Relaxed crystal structures

CdS (Fm-3m), relaxed in r2SCANh:
{"group": "Fm-3m", "cell": {"a": 5.446}, "sites": [["Cd", "4a", 0, 0, 0], ["S", "4b", 0.5, 0.5, 0.5]]}

BaCd26S27 (Fm-3m), relaxed in r2SCANh:
{"group": "Fm-3m", "cell": {"a": 16.449}, "sites": [["Ba", "4a", 0, 0, 0], ["Cd", "48h", 0, 0.1684, 0.1684], ["Cd", "24e", 0.3358, 0, 0], ["Cd", "32f", 0.3334, 0.3334, 0.3334], ["S", "24e", 0.1797, 0, 0], ["S", "32f", 0.1666, 0.1666, 0.1666], ["S", "48i", 0.5, 0.1672, 0.1672], ["S", "4b", 0.5, 0.5, 0.5]]}

BaCd26OS26 (Fm-3m), relaxed in r2SCANh:
{"group": "Fm-3m", "cell": {"a": 16.352}, "sites": [["Ba", "4a", 0, 0, 0], ["Cd", "48h", 0, 0.1673, 0.1673], ["Cd", "24e", 0.3466, 0, 0], ["Cd", "32f", 0.3333, 0.3333, 0.3333], ["S", "24e", 0.1825, 0, 0], ["S", "32f", 0.1666, 0.1666, 0.1666], ["S", "48i", 0.5, 0.1659, 0.1659], ["O", "4b", 0.5, 0.5, 0.5]]}

RbCd26S26F (Fm-3m), relaxed in r2SCANh:
{"group": "Fm-3m", "cell": {"a": 16.386}, "sites": [["Rb", "4a", 0, 0, 0], ["Cd", "48h", 0, 0.1657, 0.1657], ["Cd", "24e", 0.3357, 0, 0], ["Cd", "32f", 0.3333, 0.3333, 0.3333], ["S", "24e", 0.1805, 0, 0], ["S", "32f", 0.1667, 0.1667, 0.1667], ["S", "48i", 0.5, 0.1651, 0.1651], ["F", "4b", 0.5, 0.5, 0.5]]}

RaCd26S27 (Fm-3m), relaxed in r2SCANh:
{"group": "Fm-3m", "cell": {"a": 16.476}, "sites": [["Ra", "4a", 0, 0, 0], ["Cd", "48h", 0, 0.1688, 0.1688], ["Cd", "24e", 0.3366, 0, 0], ["Cd", "32f", 0.3334, 0.3334, 0.3334], ["S", "24e", 0.182, 0, 0], ["S", "32f", 0.1666, 0.1666, 0.1666], ["S", "48i", 0.5, 0.1673, 0.1673], ["S", "4b", 0.5, 0.5, 0.5]]}

RaCd30S31 (R-3), relaxed in r2SCANh:
{"group": "R-3", "cell": {"a": 21.592, "c": 9.505}, "sites": [["Ra", "3a", 0, 0, 0], ["Cd", "18f", 0.7591, 0.9132, 0.3391], ["Cd", "18f", 0.9233, 0.8794, 0.339], ["Cd", "18f", 0.8363, 0.0319, 0.0012], ["Cd", "18f", 0.6455, 0.8719, -0.0011], ["Cd", "18f", 0.7315, 0.7213, 0.3317], ["S", "18f", 0.87, 0.9525, 0.1847], ["S", "18f", 0.2345, 0.0856, 0.1633], ["S", "18f", 0.8042, 0.8372, 0.4993], ["S", "18f", 0.7193, 0.9915, 0.1644], ["S", "18f", 0.6475, 0.8718, 0.5039], ["S", "3b", 0, 0, 0.5]]}

RaCd30S31 (R-3), relaxed in PBEsol:
{"group": "R-3", "cell": {"a": 21.391, "c": 9.421}, "sites": [["Ra", "3a", 0, 0, 0], ["Cd", "18f", 0.7588, 0.9132, 0.3397], ["Cd", "18f", 0.9235, 0.8797, 0.3387], ["Cd", "18f", 0.8366, 0.0317, 0.0014], ["Cd", "18f", 0.6456, 0.8719, -0.0013], ["Cd", "18f", 0.7317, 0.7214, 0.3315], ["S", "18f", 0.8699, 0.9524, 0.1853], ["S", "18f", 0.2339, 0.0854, 0.1626], ["S", "18f", 0.8042, 0.8369, 0.4991], ["S", "18f", 0.7195, 0.9924, 0.1644], ["S", "18f", 0.6475, 0.8712, 0.5046], ["S", "3b", 0, 0, 0.5]]}

CdS (Fm-3m), relaxed in PBEsol:
{"group": "Fm-3m", "cell": {"a": 5.397}, "sites": [["Cd", "4a", 0, 0, 0], ["S", "4b", 0.5, 0.5, 0.5]]}

RaCd30S31 (R-3), relaxed in r2SCAN:
{"group": "R-3", "cell": {"a": 21.624, "c": 9.52}, "sites": [["Ra", "3a", 0, 0, 0], ["Cd", "18f", 0.7592, 0.9133, 0.3392], ["Cd", "18f", 0.9233, 0.8795, 0.3391], ["Cd", "18f", 0.8363, 0.0319, 0.0012], ["Cd", "18f", 0.6455, 0.8719, -0.0012], ["Cd", "18f", 0.7315, 0.7213, 0.3317], ["S", "18f", 0.87, 0.9524, 0.1846], ["S", "18f", 0.2345, 0.0856, 0.1635], ["S", "18f", 0.8042, 0.8372, 0.4994], ["S", "18f", 0.7193, 0.9915, 0.1643], ["S", "18f", 0.6475, 0.8718, 0.5038], ["S", "3b", 0, 0, 0.5]]}

RaCd30SeS30 (R-3), relaxed in r2SCANh:
{"group": "R-3", "cell": {"a": 21.627, "c": 9.514}, "sites": [["Ra", "3a", 0, 0, 0], ["Cd", "18f", 0.7593, 0.9132, 0.339], ["Cd", "18f", 0.9215, 0.8767, 0.3358], ["Cd", "18f", 0.8363, 0.0321, 0.0009], ["Cd", "18f", 0.6455, 0.872, 0], ["Cd", "18f", 0.7311, 0.7209, 0.3322], ["S", "18f", 0.8693, 0.9523, 0.1825], ["S", "18f", 0.2352, 0.0858, 0.1638], ["S", "18f", 0.8036, 0.8365, 0.4991], ["S", "18f", 0.7197, 0.992, 0.1644], ["S", "18f", 0.6476, 0.8717, 0.5034], ["Se", "3b", 0, 0, 0.5]]}
